Relaxed point defects in Ag2In2GeSe6 (Cc)

Each is one defect in a periodic cell, named by the atoms that it adds and removes. Nearby atoms may have rearranged, and its site needn't be the most stable one. Unless it was free, the lattice is the bulk crystal's, which may come from another functional.

Ag in place of one In atom (Ag13Ge6In11Se36, charge -2), relaxed in r2SCAN+rVV10:
66
Lattice="4.2605 0 -11.9697 -12.7573 0 0.0194 -6.3786 11.2721 0.0097" pbc="T T T"
Ag -4.349 0.313 -11.941
Ag -8.479 0.706 -11.884
In -10.562 4.251 -11.89
In -4.17 7.974 -11.909
Se -6.276 2.064 -11.352
Se 0.179 5.808 -11.316
Se -6.219 9.488 -11.331
Se -3.95 5.729 -10.558
Se 2.346 2.026 -10.531
Se -10.408 9.378 -10.505
Ag -0.287 1.611 -10.137
Ag -6.576 5.297 -10.058
Ag -12.972 9.147 -9.947
Ge -6.079 1.801 -9.093
Ge -12.445 5.538 -8.979
Ge -6.079 9.3 -9.005
Se -3.854 1.83 -8.36
Se -10.188 5.602 -8.392
Se -3.818 9.35 -8.426
In -9.562 10.537 -8.405
In -9.502 3.049 -8.269
Se -0.945 3.692 -8.326
In -3.166 6.789 -8.291
Se -7.293 7.43 -8.319
Se -13.724 11.254 -8.29
Se -7.029 11.195 -8.017
Se -6.991 3.674 -7.947
Se -13.4 7.403 -7.922
Se -10.418 1.958 -6.068
Se -4.062 5.698 -6.081
Se -10.403 9.509 -6.099
Ag -4.353 3.051 -5.972
Ag -10.625 6.891 -5.959
Ag -4.177 10.582 -5.952
In 0.071 3.267 -5.927
In -6.32 7.042 -5.899
In -12.676 10.813 -5.904
Se -2.003 1.788 -5.341
Se -8.36 5.52 -5.324
Se -14.675 9.225 -5.346
Se -6.145 9.309 -4.596
Se -6.17 1.744 -4.494
Se -12.47 5.501 -4.534
Ag -2.326 5.902 -4.072
Ag -8.753 9.671 -4.016
Ag -8.781 1.991 -3.902
Ge -1.84 1.993 -3.018
Ge -8.174 5.747 -3.002
Ge -14.602 9.53 -3.011
Se -12.338 1.924 -2.432
Se -5.922 5.822 -2.422
Se -12.33 9.472 -2.445
Se -16.068 11.192 -2.396
Se -3.1 3.832 -2.334
In -11.612 4.455 -2.266
Se -9.496 7.553 -2.323
In -5.189 8.427 -2.301
In -5.328 0.763 -2.171
Se -2.763 0.099 -1.991
Se -9.078 3.841 -1.958
Se -15.479 7.579 -2.011
Se -6.329 1.777 -0.064
Ag -6.261 4.366 -0.054
Se -12.56 5.586 -0.107
Se -6.191 9.344 -0.06
Ag -12.793 8.235 0.016

Ag in place of one In atom (Ag13Ge6In11Se36, charge -1, atomic moments summing to 0.7 μB), relaxed in r2SCAN+rVV10:
66
Lattice="4.2605 0 -11.9697 -12.7573 0 0.0194 -6.3786 11.2721 0.0097" pbc="T T T"
Ag -4.363 0.365 -11.885
Ag -8.521 0.726 -11.919
In -10.575 4.242 -11.893
In -4.161 7.984 -11.915
Se -6.28 2.087 -11.375
Se 0.161 5.793 -11.322
Se -6.206 9.5 -11.326
Se -3.961 5.743 -10.555
Se -10.344 9.408 -10.564
Se 2.343 2.021 -10.525
Ag -0.292 1.592 -10.089
Ag -6.586 5.323 -10.047
Ag -12.904 9.177 -9.972
Ge -6.071 1.801 -9.097
Ge -12.437 5.537 -8.985
Ge -6.065 9.297 -9.002
Se -3.841 1.82 -8.395
Se -10.181 5.601 -8.398
Se -3.808 9.356 -8.416
In -9.54 10.524 -8.384
In -9.506 3.045 -8.259
Se -0.955 3.706 -8.323
In -3.155 6.797 -8.291
Se -7.301 7.439 -8.321
Se -13.718 11.248 -8.314
Se -6.983 3.671 -7.96
Se -13.378 7.434 -7.966
Se -7.014 11.187 -7.993
Se -10.424 1.955 -6.059
Se -4.05 5.692 -6.088
Se -10.413 9.5 -6.103
Ag -4.351 3.036 -5.988
Ag -10.633 6.876 -5.966
Ag -4.201 10.581 -5.953
In 0.059 3.265 -5.925
In -6.307 7.04 -5.906
In -12.682 10.819 -5.909
Se -2.009 1.77 -5.352
Se -8.357 5.523 -5.335
Se -14.694 9.247 -5.334
Se -6.147 9.3 -4.583
Se -6.176 1.742 -4.48
Se -12.485 5.504 -4.543
Ag -2.338 5.898 -4.054
Ag -8.755 9.669 -4.008
Ag -8.796 2.003 -3.901
Ge -1.85 1.989 -3.031
Ge -8.178 5.745 -3.013
Ge -14.598 9.52 -2.998
Se -12.34 1.927 -2.442
Se -5.928 5.789 -2.426
Se -12.327 9.459 -2.434
Se -3.116 3.822 -2.337
In -11.613 4.465 -2.283
Se -9.49 7.555 -2.326
In -5.213 8.386 -2.298
Se -16.044 11.197 -2.34
In -5.34 0.745 -2.158
Se -2.769 0.106 -1.979
Se -9.083 3.843 -1.963
Se -15.488 7.581 -1.996
Se -12.564 5.561 -0.108
Se -6.176 9.353 -0.063
Se -6.333 1.781 -0.019
Ag -6.3 4.378 -0.04
Ag -12.746 8.191 -0.003

Ge in place of one Se atom (Ag12Ge7In12Se35, charge -2), relaxed in r2SCAN+rVV10:
66
Lattice="4.2605 0 -11.9697 -12.7573 0 0.0194 -6.3786 11.2721 0.0097" pbc="T T T"
In -4.134 0.464 -11.9
In -10.588 4.193 -11.891
Ag -2.13 4.329 -11.945
In -4.197 8.001 -11.942
Se -6.222 1.966 -11.355
Se 0.13 5.722 -11.326
Se -6.236 9.504 -11.311
Se 2.354 1.951 -10.553
Se -3.968 5.784 -10.554
Se -10.388 9.496 -10.501
Ag -6.568 5.36 -10.06
Ag -0.26 1.602 -9.958
Ag -12.991 9.172 -9.976
Ge -6.086 1.734 -9.029
Ge -12.451 5.503 -8.984
Ge -6.076 9.28 -8.992
Se -3.812 1.808 -8.48
Se -10.192 5.512 -8.406
Se -3.82 9.383 -8.411
In -9.504 2.94 -8.266
Se -0.996 3.709 -8.285
In -3.115 6.846 -8.298
Se -7.323 7.428 -8.314
Se -13.777 11.223 -8.33
In -9.568 10.522 -8.215
Se -7.002 3.669 -8.044
Se -13.338 7.425 -7.963
Se -7.019 11.148 -7.931
Se -4.048 5.679 -6.166
Se -10.546 9.466 -6.08
Se -10.37 1.95 -6.004
Ag -4.264 2.979 -5.956
Ag -10.61 6.847 -5.997
In 0.099 3.224 -5.906
In -6.297 7.019 -5.909
Ag -4.174 10.578 -5.904
In -12.753 11.168 -5.765
Se -1.976 1.742 -5.366
Se -8.351 5.51 -5.344
Se -14.653 9.267 -5.345
Ge -6.241 2.262 -4.601
Se -12.496 5.508 -4.566
Se -6.141 9.266 -4.558
Ag -2.364 5.901 -4.128
Ag -8.802 9.719 -4.107
Ag -8.638 2.018 -3.87
Ge -1.852 1.931 -3.031
Ge -8.207 5.713 -3.017
Ge -14.545 9.472 -3.03
In -5.326 0.893 -2.556
Se -12.327 1.926 -2.48
Se -3.056 3.82 -2.353
Se -5.951 5.662 -2.419
Se -9.462 7.575 -2.369
In -11.693 4.489 -2.29
In -5.259 8.219 -2.311
Se -12.337 9.487 -2.322
Se -15.913 11.23 -2.267
Se -2.776 0.064 -1.987
Se -15.501 7.556 -2.028
Se -9.179 3.871 -1.93
Se -6.132 1.734 -0.074
Se -12.595 5.55 -0.073
Se -6.175 9.298 -0.105
Ag -12.773 0.675 -0.042
Ag -12.805 8.188 0.018

Ge in place of one Se atom (Ag12Ge7In12Se35, charge -1, atomic moments summing to 0.6 μB), relaxed in r2SCAN+rVV10:
66
Lattice="4.2605 0 -11.9697 -12.7573 0 0.0194 -6.3786 11.2721 0.0097" pbc="T T T"
Ag -2.126 4.347 -11.954
In -4.125 0.466 -11.897
In -10.583 4.203 -11.886
In -4.201 8.007 -11.925
Ag -8.534 8.177 -11.942
Se -6.216 1.954 -11.354
Se 0.135 5.726 -11.325
Se -6.244 9.512 -11.31
Se 2.372 1.954 -10.565
Se -3.978 5.772 -10.556
Se -10.387 9.497 -10.505
Ag -0.222 1.568 -9.953
Ag -6.574 5.364 -10.049
Ag -12.989 9.15 -9.97
Ge -6.1 1.729 -9.029
Ge -12.457 5.507 -8.985
Ge -6.085 9.284 -8.991
Se -3.839 1.8 -8.436
Se -10.198 5.537 -8.408
Se -3.825 9.382 -8.425
In -9.513 2.975 -8.29
Se -0.98 3.684 -8.303
In -3.128 6.845 -8.317
Se -7.348 7.436 -8.325
Se -13.786 11.21 -8.336
In -9.567 10.511 -8.213
Se -7.003 3.664 -8.03
Se -13.355 7.413 -7.95
Se -7.025 11.143 -7.911
Se -10.438 1.908 -6.08
Se -4.041 5.782 -6.113
Se -10.556 9.477 -6.062
Ag -4.255 3.152 -6.047
Ag -10.608 6.86 -5.99
In 0.052 3.242 -5.911
In -6.347 7.034 -5.92
Ag -4.213 10.522 -5.911
In -12.789 11.087 -5.798
Se -2.042 1.762 -5.346
Se -8.365 5.481 -5.334
Se -14.677 9.248 -5.339
Ge -6.127 2.161 -4.569
Se -12.486 5.498 -4.557
Se -6.17 9.263 -4.545
Ag -2.333 5.922 -4.066
Ag -8.809 9.718 -4.091
Ag -8.727 2.176 -4.028
Ge -1.84 1.934 -3.012
Ge -8.192 5.724 -3.011
Ge -14.522 9.47 -3.027
In -5.309 0.816 -2.451
Se -12.313 1.893 -2.487
Se -9.388 0.064 -2.354
Se -3.044 3.822 -2.351
Se -5.933 5.64 -2.432
Se -9.455 7.569 -2.36
In -11.684 4.454 -2.287
In -5.28 8.195 -2.314
Se -12.305 9.433 -2.345
Se -2.761 0.064 -1.965
Se -15.51 7.599 -1.985
Se -9.146 3.858 -1.948
Se -12.58 5.538 -0.082
Se -6.169 9.284 -0.105
Ag -12.76 0.652 -0.03
Se -6.123 1.742 -0.043

Ge in place of one Ag atom (Ag11Ge7In12Se36, charge +3), loosely relaxed in r2SCAN+rVV10:
66
Lattice="4.2605 0 -11.9697 -12.7573 0 0.0194 -6.3786 11.2721 0.0097" pbc="T T T"
Ag -2.077 4.501 -11.925
In -4.384 8.016 -11.878
Ag -8.505 8.17 -11.948
In -10.561 4.163 -11.831
In -3.882 0.605 -11.511
Se -6.273 1.912 -11.332
Se 0.205 5.775 -11.33
Se -6.315 9.609 -11.309
Se 2.519 1.916 -10.595
Se -3.942 5.826 -10.556
Se -10.366 9.487 -10.49
Ag -6.529 5.375 -9.986
Ag -0.019 1.68 -9.87
Ag -12.978 9.195 -9.916
Ge -12.465 5.543 -8.988
Ge -6.115 9.297 -8.988
Ge -6.185 1.678 -8.869
Se -3.862 1.74 -8.599
Se -3.832 9.347 -8.494
Se -10.212 5.578 -8.396
Se -7.41 7.466 -8.35
In -9.579 3.025 -8.329
Se -1.03 3.725 -8.346
In -3.146 6.809 -8.237
In -9.519 10.427 -8.188
Se -13.858 11.167 -8.214
Se -7.015 3.663 -8.004
Se -13.378 7.445 -7.947
Se -7.026 11.182 -7.925
Se -10.476 1.96 -6.122
Se -4.088 5.699 -6.079
Ag -4.424 10.632 -6.11
Ag -4.196 3.051 -6.043
In 0.032 3.31 -5.986
Ag -10.692 6.79 -5.97
In -6.367 7.016 -5.975
Se -10.505 9.426 -6.012
In -12.753 10.76 -5.82
Se -1.973 1.71 -5.353
Se -8.402 5.503 -5.334
Se -14.905 9.364 -5.275
Se -6.115 1.776 -4.572
Se -6.18 9.262 -4.595
Se -12.553 5.484 -4.508
Ag -8.656 2.451 -4.305
Ag -2.4 5.916 -4.033
Ag -8.769 9.654 -4.029
Ge -1.939 1.892 -3.025
Ge -8.204 5.71 -3.019
Ge -14.657 9.428 -2.976
Se -12.297 1.812 -2.677
In -5.273 8.075 -2.473
Se -5.951 5.585 -2.427
Se -12.407 9.48 -2.403
In -5.323 0.755 -2.291
Se -3.031 3.808 -2.325
Se -9.481 7.557 -2.349
In -11.582 4.631 -2.244
Se -9.269 0.209 -2.107
Se -2.821 0.029 -1.964
Se -9.134 3.79 -2.02
Se -15.537 7.571 -1.901
Ge -11.46 0.288 -0.946
Se -6.004 9.455 -0.211
Se -5.986 1.901 -0.036
Se -12.551 5.537 -0.028

Ge in place of one Ag atom (Ag11Ge7In12Se36, charge +1), loosely relaxed in r2SCAN+rVV10:
66
Lattice="4.2605 0 -11.9697 -12.7573 0 0.0194 -6.3786 11.2721 0.0097" pbc="T T T"
In -4.185 0.438 -11.917
Ge -8.5 0.775 -11.944
In -10.602 4.383 -11.918
In -4.197 7.899 -11.902
Ag -8.476 8.287 -11.935
Se -6.245 2.05 -11.317
Se 0.081 5.822 -11.326
Se -6.161 9.525 -11.326
Se 2.349 2.165 -10.531
Se -4.02 5.683 -10.519
Se -10.406 9.505 -10.517
Ag -0.272 1.633 -10.011
Ag -13.02 9.083 -10.003
Ag -6.616 5.379 -9.946
Ge -6.097 1.768 -8.964
Ge -12.478 5.57 -8.987
Ge -6.061 9.293 -9.003
Se -3.815 1.84 -8.481
Se -10.214 5.678 -8.43
Se -3.813 9.319 -8.402
Se -0.972 3.721 -8.316
In -3.163 6.76 -8.276
Se -7.375 7.486 -8.328
In -9.514 10.553 -8.276
Se -13.745 11.204 -8.332
In -9.536 3.148 -8.213
Se -6.987 11.196 -7.978
Se -6.992 3.663 -7.917
Se -13.409 7.432 -7.912
Se -10.446 1.969 -6.066
Se -4.088 5.655 -6.101
Se -10.435 9.505 -6.066
Ag -4.175 3.001 -6.015
Ag -10.667 6.879 -5.972
Ag -4.294 10.599 -5.983
In 0.064 3.323 -5.93
In -6.343 7.007 -5.949
In -12.714 10.807 -5.902
Se -8.413 5.514 -5.366
Se -1.898 1.712 -5.309
Se -14.764 9.3 -5.329
Se -6.103 1.769 -4.551
Se -12.522 5.542 -4.526
Se -6.125 9.211 -4.544
Ag -2.385 5.906 -4.096
Ag -8.713 2.119 -4.044
Ag -8.724 9.612 -4.013
Ge -1.836 1.974 -2.996
Ge -8.197 5.681 -3.048
Ge -14.572 9.485 -3.01
Se -5.932 5.526 -2.522
In -5.242 8.061 -2.359
Se -12.307 9.433 -2.438
Se -9.484 0.033 -2.326
In -5.264 0.709 -2.296
Se -12.345 1.99 -2.255
Se -3.1 3.815 -2.342
Se -9.491 7.496 -2.333
In -11.618 4.646 -2.237
Se -2.717 0.062 -1.971
Se -9.154 3.808 -1.997
Se -15.46 7.562 -1.995
Se -6.152 9.141 -0.165
Se -6.2 1.796 -0.105
Ag -6.4 4.436 -0.024
Se -12.562 5.647 -0.03

Ge in place of one In atom (Ag12Ge7In11Se36, charge +1), relaxed in r2SCAN+rVV10:
66
Lattice="4.2605 0 -11.9697 -12.7573 0 0.0194 -6.3786 11.2721 0.0097" pbc="T T T"
Ge -4.179 0.469 -11.915
Ag -8.451 0.733 -11.947
In -10.6 4.258 -11.923
Ag -2.207 4.324 -11.946
In -4.191 8.026 -11.899
Se 0.058 5.698 -11.359
Se -6.032 1.891 -11.336
Se -6.233 9.556 -11.314
Se 2.36 1.993 -10.611
Se -4.008 5.78 -10.552
Se -10.389 9.688 -10.632
Ag -6.607 5.437 -10.067
Ag -12.979 9.16 -10.031
Ag -0.216 1.653 -9.923
Ge -6.025 1.763 -8.962
Ge -12.469 5.559 -9.018
Ge -6.068 9.294 -9.001
Se -10.201 5.61 -8.475
Se -3.79 1.887 -8.36
Se -3.812 9.36 -8.415
In -9.548 3.049 -8.348
Se -1.005 3.752 -8.32
In -3.141 6.806 -8.289
Se -7.376 7.481 -8.33
Se -13.727 11.234 -8.31
In -9.516 10.618 -8.246
Se -7.014 3.692 -8.084
Se -13.372 7.471 -7.992
Se -6.982 11.175 -7.928
Se -10.474 1.976 -6.147
Se -4.056 5.734 -6.086
Se -10.472 9.472 -6.105
Ag -10.623 6.818 -6.021
Ag -4.379 10.624 -6.003
Ag -4.22 3.104 -5.897
In 0.032 3.329 -5.932
In -6.328 7.049 -5.941
In -12.732 10.819 -5.888
Se -1.952 1.743 -5.338
Se -8.357 5.507 -5.343
Se -14.835 9.39 -5.268
Se -12.525 5.565 -4.56
Se -6.136 1.793 -4.544
Se -6.177 9.264 -4.533
Ag -8.693 2.54 -4.332
Ag -2.369 5.955 -4.025
Ag -8.786 9.69 -4.044
Ge -1.821 1.981 -3.02
Ge -8.213 5.753 -3.013
Ge -14.558 9.484 -2.954
Se -12.28 9.394 -2.499
Se -12.317 1.921 -2.41
Se -3.091 3.828 -2.377
Se -5.963 5.645 -2.416
In -5.328 0.693 -2.303
In -11.686 4.495 -2.313
Se -9.466 7.588 -2.329
In -5.316 8.194 -2.297
Se -9.276 0.148 -2.168
Se -2.794 0.109 -1.985
Se -9.162 3.839 -2.038
Se -15.533 7.627 -1.928
Se -12.595 5.59 -0.113
Se -6.189 9.352 -0.119
Se -6.312 1.675 -0.018
Ag -12.749 8.24 -0.033

Ge in place of one In atom (Ag12Ge7In11Se36, charge -1), relaxed in r2SCAN+rVV10:
66
Lattice="4.2605 0 -11.9697 -12.7573 0 0.0194 -6.3786 11.2721 0.0097" pbc="T T T"
Ag -8.55 0.718 -11.913
In -10.557 4.283 -11.903
In -4.217 8.001 -11.938
Ag -8.595 8.268 -11.844
Se -6.098 1.751 -11.453
Se 0.289 5.957 -11.299
Se -6.245 9.52 -11.326
Se 2.352 2.046 -10.556
Se -3.966 5.766 -10.58
Se -10.512 9.249 -10.334
Ag -0.301 1.595 -10.152
Ag -6.586 5.419 -10.11
Ag -13.128 9.096 -9.919
Ge -6.01 1.718 -9.127
Ge -12.422 5.558 -8.975
Ge -6.072 9.301 -9.003
Se -3.804 1.765 -8.388
Se -0.944 3.704 -8.379
Se -10.169 5.595 -8.363
Se -3.814 9.349 -8.428
In -9.486 3.045 -8.291
In -3.166 6.785 -8.3
Se -7.325 7.454 -8.318
In -9.543 10.458 -8.296
Se -13.745 11.262 -8.291
Se -6.944 3.66 -8.149
Se -7.025 11.204 -8.027
Se -13.408 7.384 -7.869
Se -10.418 1.977 -6.088
Se -4.084 5.697 -6.106
Ag -4.292 3.052 -6.005
In 0.062 3.29 -5.973
Se -10.441 9.502 -6.014
Ag -4.214 10.61 -5.981
Ag -10.625 6.877 -5.94
In -6.339 7.034 -5.903
In -12.686 10.859 -5.904
Se -1.978 1.783 -5.345
Se -8.368 5.49 -5.341
Se -14.69 9.286 -5.344
Se -12.509 5.517 -4.564
Se -6.156 9.318 -4.617
Se -6.175 1.815 -4.54
Ag -2.363 5.926 -4.095
Ag -8.736 9.713 -3.99
Ag -8.781 2.11 -3.938
Ge -1.844 2.033 -3.025
Ge -8.205 5.765 -3.02
Ge -14.629 9.587 -3.028
Se -5.932 5.804 -2.499
Se -9.728 0.006 -2.418
Se -12.356 1.966 -2.39
Se -9.523 7.586 -2.361
Se -3.108 3.874 -2.344
In -11.631 4.502 -2.306
In -5.26 8.376 -2.332
Se -12.411 9.61 -2.292
In -5.305 0.904 -2.208
Se -15.518 7.634 -2.052
Se -2.784 0.147 -1.991
Se -9.111 3.88 -1.947
Ge -8.377 0.207 -0.075
Se -6.242 2.07 -0.123
Se -12.566 5.627 -0.143
Se -6.226 9.347 -0.1
Ag -6.17 4.657 -0.031

In in place of one Se atom (Ag12Ge6In13Se35, charge +1), relaxed in r2SCAN+rVV10:
66
Lattice="4.2605 0 -11.9697 -12.7573 0 0.0194 -6.3786 11.2721 0.0097" pbc="T T T"
In -4.252 0.464 -11.952
Ag -8.472 0.678 -11.853
In -10.59 4.251 -11.875
Se 0.128 5.796 -11.37
Se -6.24 9.545 -11.36
Se -6.2 2.039 -11.308
Se -4.025 5.804 -10.552
Se -10.483 9.449 -10.585
Se 2.371 2.007 -10.538
Ag -0.239 1.603 -10.152
Ag -6.612 5.137 -10.227
Ag -13.089 9.196 -9.953
Ge -12.412 5.609 -9.036
Ge -6.007 9.385 -9.044
Ge -5.825 1.839 -8.948
Se -3.759 9.485 -8.463
Se -7.35 0.069 -8.367
Se -0.902 3.707 -8.371
Se -10.163 5.603 -8.413
In -3.141 6.916 -8.354
Se -7.366 7.514 -8.379
In -9.434 3.023 -8.285
In -9.247 9.538 -8.281
In -3.158 1.954 -8.056
Se -7.195 11.209 -8.073
Se -6.955 3.759 -8.002
Se -13.379 7.447 -7.942
Se -10.421 1.956 -6.084
Se -4.09 5.855 -6.146
Se -10.467 9.432 -6.003
Ag -4.232 10.598 -5.971
In -12.75 10.821 -6.011
In 0.07 3.251 -5.938
Ag -10.691 6.796 -5.939
In -6.409 7.075 -5.886
Ag -4.172 3.339 -5.505
Se -8.396 5.497 -5.357
Se -14.735 9.264 -5.371
Se -2.016 1.751 -5.322
Se -6.125 1.761 -4.583
Se -12.574 5.48 -4.552
Se -6.155 9.33 -4.584
Ag -8.737 2.15 -4.013
Ag -2.42 5.824 -4.024
Ag -8.73 9.669 -3.973
Ge -14.579 9.48 -3.054
Ge -1.825 1.963 -2.955
Ge -8.222 5.739 -3.037
Se -5.95 5.719 -2.5
Se -12.322 9.434 -2.471
Se -9.505 0.021 -2.375
Se -12.327 1.908 -2.366
Se -9.526 7.554 -2.369
In -5.286 0.712 -2.318
Se -3.158 3.774 -2.31
In -11.665 4.46 -2.303
In -5.28 8.277 -2.326
Se -9.13 3.855 -1.977
Se -15.523 7.598 -2.02
Se -2.772 0.075 -1.942
Se -12.613 5.608 -0.153
Se -6.258 1.826 -0.14
Se -6.211 9.325 -0.122
Ag -6.41 4.486 -0.05
In -8.479 8.01 -0.004
Ag -12.793 8.261 -0.029

In in place of one Se atom (Ag12Ge6In13Se35, charge +3), loosely relaxed in r2SCAN+rVV10:
66
Lattice="4.2605 0 -11.9697 -12.7573 0 0.0194 -6.3786 11.2721 0.0097" pbc="T T T"
In -10.657 4.23 -11.887
Se 0.016 5.728 -11.357
Se -6.312 9.497 -11.388
Se -6.186 1.921 -11.269
Se -10.326 9.219 -10.75
Se 2.294 1.944 -10.615
Se -4.065 5.822 -10.383
Ag -0.266 1.425 -10.246
Ag -12.896 8.822 -10.21
Ag -6.755 5.316 -9.907
Ge -5.672 2.152 -9.002
Ge -12.555 5.605 -9.017
Ge -6.195 9.44 -9.049
Se -3.927 9.767 -8.486
Se -10.299 5.557 -8.429
In -3.146 7.32 -8.399
Se -7.396 7.535 -8.355
In -9.695 2.976 -8.334
Se -0.932 3.612 -8.315
In -3.637 3.818 -8.274
In -9.672 9.97 -8.307
Se -12.166 11.221 -8.181
Se -7.372 11.251 -8.108
Se -7.167 3.575 -7.902
Se -13.377 7.516 -7.919
Se -4.056 5.85 -6.317
Se -10.448 1.959 -6.042
Ag -10.628 6.513 -5.887
In -6.485 7.063 -5.933
Se -10.233 9.104 -5.891
Ag -4.328 10.624 -5.927
In 0.036 3.175 -5.773
Se -14.655 9.519 -5.521
In -12.301 10.7 -5.533
Se -2.105 1.692 -5.392
Ag -4.122 3.392 -5.274
Se -8.295 5.324 -5.323
Se -6.104 9.241 -4.557
Se -6.1 1.82 -4.455
Se -12.601 5.447 -4.493
Ag -2.492 5.688 -4.106
Ag -8.739 2.086 -3.946
Ag -8.642 9.565 -3.847
Ge -14.599 9.477 -3.173
Ge -1.875 1.899 -3.03
Ge -8.216 5.658 -3.006
Se -12.317 9.519 -2.599
Se -12.342 1.854 -2.523
Se -5.954 5.656 -2.438
Se -15.953 11.216 -2.373
Se -3.2 3.708 -2.336
In -11.667 4.406 -2.255
Se -9.569 7.453 -2.349
In -5.231 8.196 -2.307
In -5.285 0.808 -2.177
Se -15.459 7.53 -2.173
Se -2.769 0.051 -1.916
Se -9.139 3.795 -1.915
Ag -12.673 8.066 -0.243
Ag -12.818 0.667 -0.084
Se -6.389 1.805 -0.053
Se -12.61 5.46 -0.07
Se -6.194 9.287 -0.108
In -8.538 0.258 0.009
Ag -6.567 4.466 -0.013
In -8.503 8.041 -0.045

In in place of one Se atom (Ag12Ge6In13Se35, charge -1), relaxed in r2SCAN+rVV10:
66
Lattice="4.2605 0 -11.9697 -12.7573 0 0.0194 -6.3786 11.2721 0.0097" pbc="T T T"
In -4.171 0.4 -11.889
Ag -8.692 0.675 -11.945
In -10.609 4.156 -11.862
Se -8.247 5.366 -11.903
In -4.2 7.935 -11.877
Ag -8.553 7.985 -11.928
Se -6.272 1.813 -11.523
Se 0.107 5.722 -11.391
Se -6.294 9.409 -11.326
Se 2.24 1.959 -10.505
Se -3.947 5.709 -10.515
Se -10.407 9.423 -10.537
Ag -13.027 9.457 -9.87
Ag -0.311 1.65 -9.742
Ag -6.505 4.963 -9.731
Ge -6.006 2.432 -9.194
Ge -12.414 5.641 -9.044
Ge -6.058 9.243 -9.013
Se -3.699 1.903 -8.672
Se -10.187 5.72 -8.491
Se -3.79 9.438 -8.475
Se -7.233 0.418 -8.339
In -9.324 3.071 -8.33
Se -0.979 3.872 -8.266
In -3.105 6.881 -8.303
Se -7.13 7.261 -8.329
In -9.631 10.628 -8.343
Se -13.351 7.557 -8.024
Se -7.067 11.027 -7.864
In -7.118 3.509 -6.566
Ag -4.34 3.118 -6.284
Ag -10.933 6.941 -6.158
Se -10.559 1.949 -6.095
Se -3.953 5.779 -6.076
Se -10.5 9.564 -6.108
Ag -4.247 10.606 -5.963
In -12.739 10.96 -5.983
In 0.021 3.322 -5.878
In -6.192 7.133 -5.863
Se -2.107 1.845 -5.405
Se -8.451 5.835 -5.381
Se -14.698 9.314 -5.403
Se -6.132 9.347 -4.501
Se -12.471 5.523 -4.439
Se -6.022 1.709 -4.348
Ag -8.711 2.089 -4.215
Ag -8.787 9.655 -4.086
Ag -2.318 5.86 -3.978
Ge -1.885 1.941 -3.072
Ge -14.557 9.452 -3.065
Ge -8.203 5.714 -3.031
Se -12.381 1.844 -2.472
Se -5.933 5.664 -2.507
Se -9.365 0.052 -2.388
Se -12.334 9.206 -2.39
Se -3.105 3.781 -2.328
Se -9.451 7.542 -2.313
In -5.312 8.239 -2.26
In -5.276 0.47 -2.152
In -11.652 4.364 -2.205
Se -9.087 3.777 -2.064
Se -2.702 0.01 -1.998
Se -15.547 7.608 -1.99
Se -6.211 9.291 -0.052
Se -6.127 1.665 0.01
Ag -6.375 4.303 -0.049

In in place of one Se atom (Ag12Ge6In13Se35, charge -3), relaxed in r2SCAN+rVV10:
66
Lattice="4.2605 0 -11.9697 -12.7573 0 0.0194 -6.3786 11.2721 0.0097" pbc="T T T"
In -10.617 4.19 -11.903
Ag -2.144 4.291 -11.878
In -4.185 8.044 -11.937
Ag -8.578 8.225 -11.875
In -4.128 0.473 -11.833
Se -6.269 1.941 -11.388
Se 0.113 5.725 -11.294
Se -6.227 9.532 -11.285
Se -3.958 5.829 -10.557
Se 2.329 1.954 -10.549
Se -10.427 9.488 -10.45
Ag -6.557 5.427 -10.122
Ag -0.266 1.658 -9.895
Ag -13.036 9.256 -9.868
Ge -6.117 1.759 -9.062
Ge -6.067 9.3 -8.968
Ge -12.451 5.498 -8.949
Se -3.814 1.779 -8.588
Se -10.196 5.471 -8.364
Se -3.825 9.415 -8.351
Se -7.472 0.044 -8.3
In -9.471 2.873 -8.256
In -3.098 6.883 -8.289
Se -7.332 7.448 -8.309
Se -1.017 3.728 -8.215
In -9.578 10.489 -8.163
Se -6.996 3.732 -8.112
Se -13.316 7.436 -7.924
Se -7.029 11.157 -7.912
Se -4.073 5.595 -6.253
Ag -4.221 2.727 -6.086
Ag -10.676 6.923 -6.039
Se -10.572 9.523 -6.024
Se -10.247 1.969 -5.923
In 0.17 3.179 -5.857
In -6.266 7.021 -5.928
Ag -4.13 10.595 -5.814
In -6.343 0.292 -5.647
Se -1.917 1.665 -5.352
Se -14.552 9.379 -5.352
Se -8.373 5.573 -5.328
Se -12.5 5.517 -4.571
Se -6.117 9.256 -4.562
In -6.259 3.08 -4.431
Ag -2.389 5.882 -4.256
Ag -8.764 9.804 -4.132
Ag -8.547 1.863 -3.697
Ge -1.879 1.927 -3.018
Ge -8.253 5.744 -2.982
Ge -14.512 9.439 -3.04
In -5.393 0.899 -2.617
Se -12.342 1.971 -2.482
Se -3.083 3.839 -2.377
Se -5.994 5.67 -2.352
Se -9.454 7.635 -2.363
In -11.738 4.543 -2.27
In -5.243 8.238 -2.297
Se -12.337 9.449 -2.246
Se -15.919 11.149 -2.193
Se -15.501 7.494 -2.119
Se -2.754 0.062 -1.947
Se -9.232 3.905 -1.893
Ag -12.863 0.656 -0.098
Se -12.643 5.594 -0.056
Se -6.142 9.299 -0.068
Se -6.128 1.713 -0.026
